Relaxed structures from a DFT study of these cases:
- the etch step (*Si)2(*SiH)SiF + F2(g) → (*Si)2SiF2 + *SiHF (F2 breaking the Si-Si dimer bond) on Si(100)-(2×1), with one H on each dimer atom
- the etch step F2(g) → 2 F (together on a further Si), with the surface's Si-Si and Si-H parted (the first reaction of F2 near the Si-Si dimer bond of (*Si)2(*SiH)SiF) on Si(100)-(2×1), with one H on each dimer atom

They can include metastable forms and reference structures, such as a clean host or a free molecule. Learned potentials proposed many of the starting structures, and made any amorphous part.

A slab (F3H23Si56), relaxed in r2SCAN+rVV10 with the first 32 atoms held:
82
Lattice="10.8715 0 0 0 10.8715 0 0 0 22.5" pbc="T T F"
H 0.806 0.806 6.005
H 6.239 0.804 6
H 1.912 1.912 6.005
H 7.35 1.914 6
H 3.524 3.524 6.005
H 8.957 3.522 6
H 4.63 4.63 6.005
H 10.068 4.632 6
H 0.804 6.239 6
H 6.242 6.242 6.005
H 7.348 7.348 6.005
H 1.914 7.35 6
H 3.522 8.957 6
H 8.959 8.959 6.005
H 4.632 10.068 6
H 10.066 10.066 6.005
Si 0 0 6.928
Si 5.436 0 6.928
Si 2.718 2.718 6.928
Si 8.154 2.718 6.928
Si 0 5.436 6.928
Si 5.436 5.436 6.928
Si 2.718 8.154 6.928
Si 8.154 8.154 6.928
Si 4.077 1.359 8.287
Si 9.513 1.359 8.287
Si 1.359 4.077 8.287
Si 6.795 4.077 8.287
Si 4.077 6.795 8.287
Si 9.513 6.795 8.287
Si 1.359 9.513 8.287
Si 6.795 9.513 8.287
Si 8.131 0.022 9.644
Si 5.463 2.691 9.645
Si 10.866 2.734 9.644
Si 8.16 5.418 9.642
Si 2.691 5.463 9.643
Si 0.021 8.133 9.643
Si 5.419 8.159 9.644
Si 2.736 10.866 9.642
Si 4.076 4.077 10.911
Si 9.512 9.513 10.919
Si 1.382 1.38 10.957
Si 9.509 4.074 11.043
Si 6.774 6.771 10.957
Si 4.079 9.516 11.043
Si 6.797 1.356 11.088
Si 1.356 6.798 11.083
Si 0.004 0.004 12.236
Si 8.15 8.149 12.236
Si 2.759 2.755 12.287
Si 5.398 5.394 12.287
Si 10.835 5.432 12.449
Si 2.721 8.19 12.449
Si 8.183 2.723 12.46
Si 5.431 10.842 12.46
Si 9.588 1.276 13.725
Si 4.018 1.394 13.731
Si 1.371 4.004 13.715
Si 6.759 4.135 13.731
Si 4.149 6.782 13.715
Si 9.437 6.872 13.723
Si 6.877 9.437 13.725
Si 1.281 9.588 13.723
Si 10.364 8.662 14.936
Si 8.672 10.353 14.94
Si 2.208 0.498 14.951
Si 0.497 2.198 14.957
Si 5.538 2.615 15.044
Si 2.631 5.522 14.977
Si 7.656 5.945 14.951
Si 5.955 7.656 14.957
F 6.623 1.529 15.566
F 1.598 6.555 15.641
F 3.322 4.832 16.242
H 2.583 0.122 16.345
H 0.123 2.582 16.348
H 4.965 3.188 16.28
H 8.031 5.571 16.346
H 5.571 8.03 16.348
H 10.699 8.327 16.346
H 8.348 10.678 16.355

A slab (F3H23Si56), relaxed in r2SCAN+rVV10 with the first 32 atoms held:
82
Lattice="10.8715 0 0 0 10.8715 0 0 0 22.5" pbc="T T F"
H 0.806 0.806 6.005
H 6.239 0.804 6
H 1.912 1.912 6.005
H 7.35 1.914 6
H 3.524 3.524 6.005
H 8.957 3.522 6
H 4.63 4.63 6.005
H 10.068 4.632 6
H 0.804 6.239 6
H 6.242 6.242 6.005
H 7.348 7.348 6.005
H 1.914 7.35 6
H 3.522 8.957 6
H 8.959 8.959 6.005
H 4.632 10.068 6
H 10.066 10.066 6.005
Si 0 0 6.928
Si 5.436 0 6.928
Si 2.718 2.718 6.928
Si 8.154 2.718 6.928
Si 0 5.436 6.928
Si 5.436 5.436 6.928
Si 2.718 8.154 6.928
Si 8.154 8.154 6.928
Si 4.077 1.359 8.287
Si 9.513 1.359 8.287
Si 1.359 4.077 8.287
Si 6.795 4.077 8.287
Si 4.077 6.795 8.287
Si 9.513 6.795 8.287
Si 1.359 9.513 8.287
Si 6.795 9.513 8.287
Si 8.131 0.023 9.644
Si 5.462 2.692 9.645
Si 10.868 2.734 9.644
Si 8.159 5.419 9.641
Si 2.692 5.462 9.645
Si 0.021 8.132 9.642
Si 5.42 8.157 9.644
Si 2.734 10.866 9.641
Si 4.076 4.077 10.915
Si 9.512 9.513 10.919
Si 1.386 1.381 10.959
Si 9.511 4.078 11.038
Si 6.773 6.767 10.959
Si 4.075 9.514 11.038
Si 6.797 1.357 11.087
Si 1.355 6.798 11.084
Si 0.006 0.003 12.234
Si 8.15 8.148 12.235
Si 2.762 2.754 12.295
Si 5.4 5.391 12.294
Si 8.183 2.731 12.453
Si 10.834 5.434 12.451
Si 2.719 8.191 12.451
Si 5.423 10.842 12.454
Si 9.589 1.284 13.716
Si 4.019 1.393 13.743
Si 1.371 4.006 13.714
Si 6.761 4.133 13.742
Si 4.146 6.782 13.714
Si 9.433 6.873 13.728
Si 6.869 9.435 13.717
Si 1.28 9.592 13.728
Si 10.361 8.664 14.945
Si 8.665 10.36 14.925
Si 2.206 0.499 14.963
Si 0.496 2.201 14.958
Si 5.663 2.49 15.019
Si 2.647 5.505 14.979
Si 7.653 5.947 14.963
Si 5.951 7.656 14.957
H 6.704 1.448 15.256
F 1.624 6.527 15.677
F 3.371 4.782 16.199
H 0.113 2.584 16.347
H 5.569 8.038 16.347
H 8.3 10.726 16.324
H 2.572 0.119 16.357
H 8.034 5.58 16.357
H 10.696 8.329 16.355
F 5.21 2.945 16.484

A slab (F3H23Si56), relaxed in r2SCAN+rVV10 with the first 32 atoms held:
82
Lattice="10.8715 0 0 0 10.8715 0 0 0 22.5" pbc="T T F"
H 0.806 0.806 6.005
H 6.239 0.804 6
H 1.912 1.912 6.005
H 7.35 1.914 6
H 3.524 3.524 6.005
H 8.957 3.522 6
H 4.63 4.63 6.005
H 10.068 4.632 6
H 0.804 6.239 6
H 6.242 6.242 6.005
H 7.348 7.348 6.005
H 1.914 7.35 6
H 3.522 8.957 6
H 8.959 8.959 6.005
H 4.632 10.068 6
H 10.066 10.066 6.005
Si 0 0 6.928
Si 5.436 0 6.928
Si 2.718 2.718 6.928
Si 8.154 2.718 6.928
Si 0 5.436 6.928
Si 5.436 5.436 6.928
Si 2.718 8.154 6.928
Si 8.154 8.154 6.928
Si 4.077 1.359 8.287
Si 9.513 1.359 8.287
Si 1.359 4.077 8.287
Si 6.795 4.077 8.287
Si 4.077 6.795 8.287
Si 9.513 6.795 8.287
Si 1.359 9.513 8.287
Si 6.795 9.513 8.287
Si 8.13 0.023 9.644
Si 5.462 2.692 9.646
Si 10.868 2.733 9.644
Si 8.159 5.419 9.64
Si 2.692 5.462 9.645
Si 0.021 8.133 9.642
Si 5.42 8.157 9.644
Si 2.735 10.866 9.64
Si 4.076 4.077 10.916
Si 9.512 9.513 10.918
Si 1.387 1.381 10.96
Si 9.51 4.077 11.038
Si 6.773 6.767 10.96
Si 4.077 9.515 11.038
Si 6.796 1.357 11.088
Si 1.355 6.799 11.083
Si 0.006 0.004 12.234
Si 8.15 8.148 12.234
Si 2.762 2.754 12.296
Si 5.399 5.392 12.296
Si 10.832 5.435 12.449
Si 2.719 8.193 12.449
Si 8.183 2.731 12.455
Si 5.422 10.843 12.455
Si 9.59 1.283 13.717
Si 4.019 1.394 13.746
Si 1.368 4.008 13.711
Si 6.76 4.134 13.745
Si 4.145 6.786 13.711
Si 9.433 6.873 13.727
Si 6.871 9.436 13.717
Si 1.281 9.593 13.727
Si 10.364 8.661 14.944
Si 8.667 10.358 14.927
Si 2.205 0.5 14.964
Si 0.496 2.203 14.957
Si 5.676 2.478 15.018
Si 2.666 5.488 14.976
Si 7.653 5.948 14.964
Si 5.951 7.658 14.957
H 6.722 1.431 15.208
F 1.667 6.487 15.735
F 3.433 4.721 16.144
H 0.114 2.586 16.346
H 5.567 8.04 16.346
H 8.304 10.722 16.326
H 2.57 0.119 16.358
H 8.035 5.584 16.358
H 10.705 8.32 16.351
F 5.258 2.895 16.504
